Relaxed structures from a DFT study of these cases:
- bulk wurtzite Al0.67Sc0.33N; ordered alloy with zigzag chains of the rarer cation, stress-free
- bulk rock-salt TaC; stress-free
- a shorted capacitor of wurtzite Al0.67Sc0.33N (0001) between C-ended TaC(111) electrodes; 8 cation planes thick, ordered alloy with zigzag chains of the rarer cation, rock-salt TaC strained to fit the film, abrupt single-domain model

They can include metastable forms, forms that only their symmetry keeps from distorting, and reference structures, such as a clean host or a free molecule. Many lattices were held, and may come from another functional. Learned potentials proposed many of the starting structures, and made any amorphous part.

A periodic stack of film and electrode (16 Al, 12 C, 24 N, 8 Sc and 9 Ta atoms), relaxed in r2SCAN+rVV10 with its third lattice vector free:
69
Lattice="5.6364 0 0 -2.8182 4.9051 0 -0.0388 -0.0352 28.8314" pbc="T T T"
Al 2.894 1.655 0.043
Al 0.077 3.233 0.043
N 2.921 1.756 1.873
N 0.104 3.126 1.873
N 2.712 4.893 2.027
Sc -0.902 4.894 2.433
Al -0.913 1.634 2.46
Al 1.905 3.247 2.461
N -1.016 1.77 4.343
N 1.803 3.111 4.344
N -0.788 4.893 4.573
Sc 2.752 4.893 4.889
Al 2.846 1.677 4.964
Al 0.028 3.204 4.963
N 2.925 1.777 6.842
N 0.107 3.105 6.842
N 2.683 4.894 7.034
Sc -0.859 4.894 7.346
Al -0.936 1.669 7.455
Al 1.882 3.213 7.455
N -1.009 1.769 9.331
N 1.809 3.116 9.33
N 2.038 -0.01 9.501
Sc 5.593 -0.01 9.86
Al 2.846 1.667 9.927
Al 0.028 3.218 9.927
N 2.922 1.769 11.802
N 0.104 3.119 11.802
N 5.514 -0.008 12.032
Sc 1.977 -0.009 12.357
Al -0.941 1.686 12.418
Al 1.877 3.202 12.418
N -1.029 1.797 14.291
N 1.79 3.091 14.291
N 2.055 -0.008 14.516
Sc 5.57 -0.008 14.747
Al 2.847 1.682 14.932
Al 0.029 3.206 14.932
N 5.472 -0.009 16.84
N 2.918 1.786 16.822
N 0.099 3.1 16.822
Sc 1.899 -0.01 17.26
Al -0.928 1.628 17.405
Al 1.89 3.257 17.405
C -0.919 1.612 19.449
C 1.899 3.238 19.448
C -0.915 4.877 19.486
Ta 2.838 1.598 20.386
Ta 0.023 3.229 20.385
Ta -2.803 4.869 20.362
C 3.786 -0.026 21.819
C 0.963 1.61 21.819
C -1.857 3.248 21.824
Ta -0.897 1.581 23.058
Ta 1.92 3.241 23.056
Ta -0.918 4.864 23.06
C 2.846 1.602 24.314
C 0.032 3.237 24.315
C -2.787 4.867 24.349
Ta 3.77 -0.014 25.537
Ta 0.957 1.62 25.535
Ta -1.857 3.253 25.541
C -0.91 1.598 26.805
C 1.91 3.22 26.804
C -0.881 4.859 26.854
N -1.051 1.834 28.219
N 1.771 2.991 28.221
Sc -2.807 4.862 28.193
N -0.645 4.862 28.309
